Relaxed structures from a DFT study of the etch step (*O)2SiF2 + CF4(g) → (*O)SiF3 + *OCF3 (CF4 breaking the Si-O back bond) on α-quartz SiO2(0001) with 9.7 geminal silanols per nm²

They can include metastable forms, forms that only their symmetry keeps from distorting, and reference structures, such as a clean host or a free molecule. Many lattices were held, and may come from another functional. Learned potentials proposed many of the starting structures, and made any amorphous part.

A slab (1 C, 6 F, 26 H, 82 O and 35 Si atoms), relaxed in r2SCAN+rVV10 with the first 56 atoms held:
150
Lattice="12.8783 0 0 -6.4392 11.153 0 0 0 25" pbc="T T F"
O 4.898 0.035 6
H 0.004 0.703 6.009
O 0.299 1.628 6
H 8.283 2.296 6.009
O 8.578 3.221 6
H 3.683 3.89 6.009
O 3.978 4.815 6
H -0.916 5.483 6.009
O -0.621 6.408 6
H 7.363 7.076 6.009
O 7.658 8.001 6
H 2.764 8.669 6.009
O 3.058 9.595 6
H -1.836 10.263 6.009
H 6.634 0.006 6.192
H 2.035 1.599 6.192
H 10.314 3.192 6.192
H 5.714 4.786 6.192
H 1.115 6.379 6.192
H -3.484 7.972 6.192
H 4.794 9.565 6.192
O 7.541 0.274 6.441
O 2.942 1.867 6.441
O -1.658 3.46 6.441
O 6.621 5.053 6.441
O 2.022 6.647 6.441
O -2.578 8.24 6.441
O 5.701 9.833 6.441
Si 4.106 0.968 7.098
Si -0.493 2.562 7.098
Si 7.786 4.155 7.098
Si 3.187 5.748 7.098
Si -1.413 7.341 7.098
Si 6.866 8.935 7.098
Si 2.267 10.528 7.098
O 9.677 0.513 7.697
O 5.077 2.107 7.697
O 0.478 3.7 7.697
O 8.757 5.293 7.697
O 4.157 6.887 7.697
O -0.442 8.48 7.697
O -5.042 10.073 7.697
O -0.869 1.538 8.291
O 7.41 3.131 8.291
O 2.81 4.724 8.291
O -1.789 6.317 8.291
O 6.49 7.911 8.291
O 1.891 9.504 8.291
O -2.709 11.097 8.291
Si 10.744 0.739 8.89
Si 6.144 2.333 8.89
Si 1.545 3.926 8.89
Si -3.054 5.519 8.89
Si 5.225 7.113 8.89
Si 0.625 8.706 8.89
Si -3.974 10.299 8.89
O 5.692 5.685 9.445
O -3.447 8.872 9.408
O 4.85 10.473 9.433
O 6.552 0.9 9.505
O 10.31 4.106 9.497
O 1.093 7.295 9.496
O 2.012 2.539 9.61
O 10.062 1.575 10.092
O 5.495 3.176 10.104
O 0.828 4.783 10.071
O 9.167 6.367 10.099
O 4.493 7.932 10.066
O -0.085 9.535 10.089
O -4.623 11.125 10.114
Si -3.717 7.881 10.647
Si 4.449 9.445 10.609
Si 10.057 3.069 10.716
Si 5.459 4.678 10.683
Si 0.81 6.263 10.708
Si -0.155 11.017 10.719
Si 1.759 1.442 10.789
O 2.976 9.793 11.134
O 7.679 8.159 11.233
O 8.617 3.323 11.407
O 4.01 4.855 11.374
O 4.858 0.035 11.471
O 0.293 1.577 11.459
O -0.605 6.518 11.452
O 6.644 5.016 11.726
O 7.404 0.121 11.85
O -1.658 3.265 11.82
O 1.98 6.47 11.802
O -2.598 8.176 11.768
O 5.501 9.573 11.826
O 2.861 1.572 11.987
Si 7.925 4.352 12.45
Si 6.842 8.889 12.374
Si 2.341 10.626 12.365
Si 3.264 5.774 12.474
Si -1.32 7.525 12.511
Si 4.225 0.985 12.619
Si -0.445 2.505 12.567
O 9.765 0.624 12.887
O -5.107 10.138 12.947
O 5.252 2.179 12.984
O 9.016 5.424 12.954
O 4.305 6.865 13.015
O -0.247 8.622 13.025
O 0.666 3.539 13.114
O 6.561 7.947 13.634
O 2.098 9.597 13.574
O 11.877 1.681 13.843
O 7.355 3.616 13.762
O 2.799 4.916 13.757
O -1.838 6.818 13.856
O 4.011 0.185 14.051
Si 6.21 2.595 14.23
Si 0.843 8.828 14.213
C -5.314 10.53 14.194
F 1.419 0.672 14.319
Si 10.444 1.062 14.303
Si 1.546 4.094 14.347
Si -3.006 5.787 14.304
Si 5.26 7.222 14.274
F 6.308 10.371 14.623
O 7.134 1.388 14.795
O -2.096 4.576 14.893
O 1.455 7.517 14.916
O 9.647 2.295 15
H 10.327 3.714 15.08
O 5.924 6.001 15.084
H 0.999 6.659 15.087
F -4.549 9.819 15.053
H 6.836 0.551 15.19
H 8.705 2.084 15.16
O 2.36 2.996 15.238
H -0.401 4.873 15.162
H 5.55 5.112 15.247
O 4.426 8.258 15.22
H 4.229 10.13 15.243
H 4.32 3.212 15.334
O 5.28 3.378 15.321
O 0.573 5.036 15.252
H 7.932 6.317 15.31
H 3.482 8.034 15.286
O 0.247 9.86 15.338
O 8.891 6.426 15.408
O 3.998 11.059 15.409
Si -2.446 11.097 15.638
H 1.909 2.353 15.793
F -2.302 9.588 16.043
H -0.127 9.464 16.13
F 2.772 0.561 16.424
F 5.179 0.691 16.361

A slab (1 C, 6 F, 26 H, 82 O and 35 Si atoms), relaxed in r2SCAN+rVV10 with the first 56 atoms held:
150
Lattice="12.8783 0 0 -6.4392 11.153 0 0 0 25" pbc="T T F"
O 4.898 0.035 6
H 0.004 0.703 6.009
O 0.299 1.628 6
H 8.283 2.296 6.009
O 8.578 3.221 6
H 3.683 3.89 6.009
O 3.978 4.815 6
H -0.916 5.483 6.009
O -0.621 6.408 6
H 7.363 7.076 6.009
O 7.658 8.001 6
H 2.764 8.669 6.009
O 3.058 9.595 6
H -1.836 10.263 6.009
H 6.634 0.006 6.192
H 2.035 1.599 6.192
H 10.314 3.192 6.192
H 5.714 4.786 6.192
H 1.115 6.379 6.192
H -3.484 7.972 6.192
H 4.794 9.565 6.192
O 7.541 0.274 6.441
O 2.942 1.867 6.441
O -1.658 3.46 6.441
O 6.621 5.053 6.441
O 2.022 6.647 6.441
O -2.578 8.24 6.441
O 5.701 9.833 6.441
Si 4.106 0.968 7.098
Si -0.493 2.562 7.098
Si 7.786 4.155 7.098
Si 3.187 5.748 7.098
Si -1.413 7.341 7.098
Si 6.866 8.935 7.098
Si 2.267 10.528 7.098
O 9.677 0.513 7.697
O 5.077 2.107 7.697
O 0.478 3.7 7.697
O 8.757 5.293 7.697
O 4.157 6.887 7.697
O -0.442 8.48 7.697
O -5.042 10.073 7.697
O -0.869 1.538 8.291
O 7.41 3.131 8.291
O 2.81 4.724 8.291
O -1.789 6.317 8.291
O 6.49 7.911 8.291
O 1.891 9.504 8.291
O -2.709 11.097 8.291
Si 10.744 0.739 8.89
Si 6.144 2.333 8.89
Si 1.545 3.926 8.89
Si -3.054 5.519 8.89
Si 5.225 7.113 8.89
Si 0.625 8.706 8.89
Si -3.974 10.299 8.89
O 5.689 5.687 9.45
O -3.428 8.874 9.4
O 4.854 10.473 9.432
O 6.557 0.907 9.521
O 10.316 4.108 9.5
O 1.102 7.299 9.498
O 2.005 2.538 9.612
O 10.065 1.572 10.095
O 5.478 3.184 10.096
O 0.837 4.79 10.075
O 9.155 6.364 10.092
O 4.492 7.933 10.065
O -0.098 9.533 10.08
O -4.623 11.123 10.114
Si -3.733 7.881 10.629
Si 4.44 9.446 10.604
Si 10.055 3.067 10.712
Si 5.448 4.683 10.69
Si 0.818 6.272 10.714
Si -0.173 11.009 10.718
Si 1.753 1.439 10.789
O 2.96 9.798 11.105
O 7.648 8.186 11.159
O 4.83 0.034 11.449
O 8.612 3.314 11.394
O 4.021 4.894 11.412
O -0.604 6.54 11.444
O 0.281 1.562 11.455
O 6.642 5.005 11.728
O -1.669 3.251 11.83
O 1.982 6.489 11.814
O -2.643 8.154 11.782
O 5.475 9.569 11.838
O 7.369 0.08 11.872
O 2.85 1.575 11.991
Si 6.829 8.871 12.341
Si 7.921 4.339 12.443
Si 2.302 10.562 12.364
Si 3.26 5.808 12.518
Si -1.344 7.524 12.508
Si 4.217 0.979 12.609
Si -0.453 2.487 12.565
O 9.699 0.578 12.915
O 9.011 5.412 12.941
O -5.116 10.122 12.916
O 5.261 2.161 12.97
O -0.322 8.662 13.028
O 0.66 3.5 13.13
O 4.272 6.903 13.104
O 2.085 9.485 13.533
O 6.597 7.88 13.563
O 11.847 1.646 13.832
O 7.378 3.577 13.753
O 2.769 4.912 13.764
O -1.831 6.776 13.845
O 4.012 0.179 14.041
Si 6.218 2.57 14.219
Si 0.798 8.787 14.207
C -5.302 10.496 14.168
F 1.421 0.642 14.307
Si 10.416 1.037 14.28
Si -3.007 5.755 14.291
Si 5.317 7.202 14.317
Si 1.547 4.058 14.361
F 6.33 10.324 14.621
O 7.139 1.364 14.795
O -2.111 4.516 14.852
O 1.262 7.451 14.931
O 6.01 5.937 15.034
F -4.515 9.781 15.006
H 6.85 0.496 15.137
O 9.637 2.215 15.084
H 10.295 3.678 15.077
H 0.816 6.593 15.081
H 8.675 2.018 15.167
O 2.4 2.957 15.216
H -0.427 4.76 15.172
H 4.221 8.975 15.165
H 4.326 3.193 15.313
O 5.29 3.342 15.316
O 0.542 4.923 15.303
H 5.595 5.081 15.251
H 7.94 6.262 15.311
O 0.287 9.891 15.319
O 4.001 10.89 15.263
O 8.9 6.371 15.413
O 4.65 8.147 15.431
Si -2.44 11.067 15.623
H 1.968 2.313 15.785
F -2.277 9.555 16.007
H -0.041 9.518 16.142
H 4.284 11.031 16.171
F 2.768 0.507 16.418
F 5.172 0.667 16.36

A slab (1 C, 6 F, 26 H, 82 O and 35 Si atoms), relaxed in r2SCAN+rVV10 with the first 56 atoms held:
150
Lattice="12.8783 0 0 -6.4392 11.153 0 0 0 25" pbc="T T F"
O 4.898 0.035 6
H 0.004 0.703 6.009
O 0.299 1.628 6
H 8.283 2.296 6.009
O 8.578 3.221 6
H 3.683 3.89 6.009
O 3.978 4.815 6
H -0.916 5.483 6.009
O -0.621 6.408 6
H 7.363 7.076 6.009
O 7.658 8.001 6
H 2.764 8.669 6.009
O 3.058 9.595 6
H -1.836 10.263 6.009
H 6.634 0.006 6.192
H 2.035 1.599 6.192
H 10.314 3.192 6.192
H 5.714 4.786 6.192
H 1.115 6.379 6.192
H -3.484 7.972 6.192
H 4.794 9.565 6.192
O 7.541 0.274 6.441
O 2.942 1.867 6.441
O -1.658 3.46 6.441
O 6.621 5.053 6.441
O 2.022 6.647 6.441
O -2.578 8.24 6.441
O 5.701 9.833 6.441
Si 4.106 0.968 7.098
Si -0.493 2.562 7.098
Si 7.786 4.155 7.098
Si 3.187 5.748 7.098
Si -1.413 7.341 7.098
Si 6.866 8.935 7.098
Si 2.267 10.528 7.098
O 9.677 0.513 7.697
O 5.077 2.107 7.697
O 0.478 3.7 7.697
O 8.757 5.293 7.697
O 4.157 6.887 7.697
O -0.442 8.48 7.697
O -5.042 10.073 7.697
O -0.869 1.538 8.291
O 7.41 3.131 8.291
O 2.81 4.724 8.291
O -1.789 6.317 8.291
O 6.49 7.911 8.291
O 1.891 9.504 8.291
O -2.709 11.097 8.291
Si 10.744 0.739 8.89
Si 6.144 2.333 8.89
Si 1.545 3.926 8.89
Si -3.054 5.519 8.89
Si 5.225 7.113 8.89
Si 0.625 8.706 8.89
Si -3.974 10.299 8.89
O -3.425 8.875 9.4
O 4.837 10.472 9.445
O 6.539 0.895 9.502
O 10.331 4.114 9.505
O 5.701 5.694 9.457
O 1.111 7.303 9.501
O 2.008 2.538 9.609
O 10.064 1.576 10.088
O 5.489 3.188 10.101
O 0.844 4.793 10.078
O 9.152 6.366 10.09
O 4.482 7.932 10.063
O -0.115 9.523 10.074
O -4.624 11.124 10.113
Si -3.735 7.882 10.628
Si 4.423 9.44 10.613
Si 10.062 3.068 10.713
Si 5.464 4.688 10.698
Si 0.835 6.275 10.718
Si -0.21 11.003 10.696
Si 1.752 1.44 10.787
O 2.942 9.787 11.131
O 7.648 8.196 11.156
O 4.793 0.022 11.424
O 0.278 1.566 11.441
O 8.611 3.319 11.371
O 4.042 4.914 11.423
O -0.588 6.544 11.447
O 6.653 5.002 11.744
O 7.327 0.087 11.849
O -1.672 3.24 11.845
O 2.002 6.49 11.814
O -2.643 8.146 11.782
O 5.459 9.56 11.846
O 2.841 1.577 11.996
Si 6.823 8.874 12.34
Si 2.272 10.616 12.342
Si 7.931 4.319 12.447
Si 3.27 5.807 12.538
Si -1.339 7.524 12.506
Si 4.204 0.962 12.604
Si -0.458 2.462 12.574
O 9.641 0.668 12.853
O -5.137 10.136 12.913
O 5.266 2.124 12.971
O 9.025 5.383 12.956
O -0.322 8.677 13.02
O 0.646 3.466 13.169
O 4.259 6.902 13.167
O 6.609 7.877 13.559
O 2.056 9.596 13.582
O 7.402 3.514 13.736
O 2.778 4.865 13.747
O 11.85 1.574 13.811
O -1.819 6.772 13.844
O 4.002 0.144 14.026
Si 10.404 1.001 14.246
Si 6.239 2.517 14.213
Si 0.805 8.764 14.194
C -5.303 10.498 14.172
F 1.429 0.639 14.319
Si -2.979 5.731 14.295
Si 5.361 7.172 14.338
Si 1.559 4.031 14.376
F 6.336 10.327 14.643
O 1.366 7.379 14.736
O 7.152 1.296 14.78
O -2.066 4.5 14.845
H 3.206 10.244 14.935
O 6.061 5.864 14.967
H 0.9 6.566 15.022
F -4.507 9.767 14.99
O 9.688 2.19 15.093
H 10.352 3.658 15.083
H 6.818 0.497 15.219
H 8.735 2.016 15.232
O 2.413 2.934 15.236
H -0.392 4.764 15.197
H 5.638 5.02 15.214
O 3.966 10.807 15.163
H 4.359 3.151 15.323
O 5.324 3.29 15.321
O 0.579 4.92 15.323
H 7.973 6.215 15.328
O 8.933 6.335 15.428
H 4.719 9.046 15.442
O 0.308 9.753 15.404
O 4.766 8.083 15.517
Si -2.453 11.026 15.607
H 1.974 2.325 15.837
F -2.283 9.51 15.977
H -0.147 9.338 16.142
F 5.179 0.612 16.33
F 2.776 0.469 16.425

A slab (1 C, 6 F, 26 H, 82 O and 35 Si atoms), relaxed in r2SCAN+rVV10 with the first 56 atoms held:
150
Lattice="12.8783 0 0 -6.4392 11.153 0 0 0 25" pbc="T T F"
O 4.898 0.035 6
H 0.004 0.703 6.009
O 0.299 1.628 6
H 8.283 2.296 6.009
O 8.578 3.222 6
H 3.683 3.89 6.009
O 3.978 4.815 6
H -0.916 5.483 6.009
O -0.621 6.408 6
H 7.363 7.076 6.009
O 7.658 8.001 6
H 2.764 8.669 6.009
O 3.058 9.595 6
H -1.836 10.263 6.009
H 6.634 0.006 6.192
H 2.035 1.599 6.192
H 10.314 3.192 6.192
H 5.714 4.786 6.192
H 1.115 6.379 6.192
H -3.484 7.972 6.192
H 4.794 9.565 6.192
O 7.541 0.274 6.441
O 2.942 1.867 6.441
O -1.658 3.46 6.441
O 6.621 5.054 6.441
O 2.022 6.647 6.441
O -2.578 8.24 6.441
O 5.701 9.833 6.441
Si 4.106 0.968 7.098
Si -0.493 2.562 7.098
Si 7.786 4.155 7.098
Si 3.186 5.748 7.098
Si -1.413 7.342 7.098
Si 6.866 8.935 7.098
Si 2.267 10.528 7.098
O 9.677 0.514 7.697
O 5.077 2.107 7.697
O 0.478 3.7 7.697
O 8.757 5.293 7.697
O 4.157 6.887 7.697
O -0.442 8.48 7.697
O -5.042 10.073 7.697
O -0.869 1.538 8.291
O 7.41 3.131 8.291
O 2.81 4.724 8.291
O -1.789 6.317 8.291
O 6.49 7.911 8.291
O 1.891 9.504 8.291
O -2.709 11.097 8.291
Si 10.744 0.739 8.89
Si 6.144 2.333 8.89
Si 1.545 3.926 8.89
Si -3.054 5.519 8.89
Si 5.224 7.113 8.89
Si 0.625 8.706 8.89
Si -3.974 10.299 8.89
O 6.671 0.914 9.449
O 2.021 2.495 9.46
O 10.267 4.101 9.5
O 5.694 5.68 9.461
O 1.069 7.291 9.531
O -3.456 8.902 9.492
O 4.821 10.489 9.508
O 10.022 1.567 10.073
O 5.475 3.142 10.111
O 0.853 4.735 10.089
O 9.164 6.417 10.107
O 4.556 7.942 10.098
O -0.103 9.543 10.064
O -4.65 11.127 10.105
Si -0.127 11.042 10.64
Si 1.692 1.479 10.668
Si 9.959 3.052 10.693
Si 5.405 4.653 10.673
Si 0.799 6.217 10.713
Si 4.519 9.437 10.701
Si -3.663 7.914 10.756
O 4.829 0.214 11.201
O 0.212 1.661 11.279
O 8.492 3.264 11.338
O 3.922 4.806 11.286
O 3.033 9.667 11.289
O -0.646 6.333 11.412
O 7.884 8.352 11.572
O 7.391 0.033 11.828
O 2.793 1.751 11.836
O -1.793 3.263 11.829
O 6.52 4.918 11.812
O 1.936 6.406 11.843
O -2.445 8.115 11.803
O 5.617 9.608 11.875
Si 4.12 1.045 12.381
Si -0.503 2.53 12.447
Si 2.292 10.532 12.433
Si 7.81 4.207 12.468
Si 3.22 5.666 12.463
Si -1.283 7.287 12.555
Si 6.873 8.97 12.671
O 9.684 0.574 12.933
O 0.576 3.595 12.983
O 8.905 5.26 12.988
O 4.272 6.726 13.018
O 5.172 2.025 13.099
O -0.094 8.207 13.129
O -2.897 11.148 13.538
O -0.93 1.611 13.698
O 2.819 4.715 13.709
O 6.474 7.802 13.694
O 1.998 9.599 13.722
O -5.423 10.106 13.7
F -0.794 10.559 13.72
O 7.332 3.364 13.76
O -1.862 6.503 13.832
Si 10.663 0.779 14.208
Si 1.539 3.896 14.241
Si 6.162 2.422 14.33
Si -3.048 5.511 14.31
Si 5.21 7.027 14.306
Si 0.932 8.552 14.328
C -2.024 10.523 14.31
F -2.338 9.256 14.516
O -2.17 4.241 14.829
O 4.841 10.554 14.773
O 1.747 7.247 14.851
O 7.064 1.256 15.03
O 2.239 2.624 14.967
O 5.919 5.773 15.03
H 4.401 9.718 15.034
H 10.3 3.409 15.146
H 1.276 6.411 15.081
H -0.299 4.702 15.211
H 8.893 1.556 15.315
O 9.864 1.678 15.313
O 0.671 4.826 15.275
H 5.49 4.941 15.304
H 3.364 7.672 15.283
O 4.307 7.948 15.308
Si -5.542 10.273 15.301
H 1.681 1.963 15.403
H 4.264 2.994 15.354
O 5.214 3.192 15.417
H 7.957 6.123 15.371
H 6.664 0.492 15.462
O 8.92 6.144 15.479
F -1.869 11.142 15.501
O 0.267 9.272 15.636
F 0.531 0.602 15.743
F -4.116 10.147 15.957
F 6.54 9.197 16.117
H 0.149 8.725 16.416
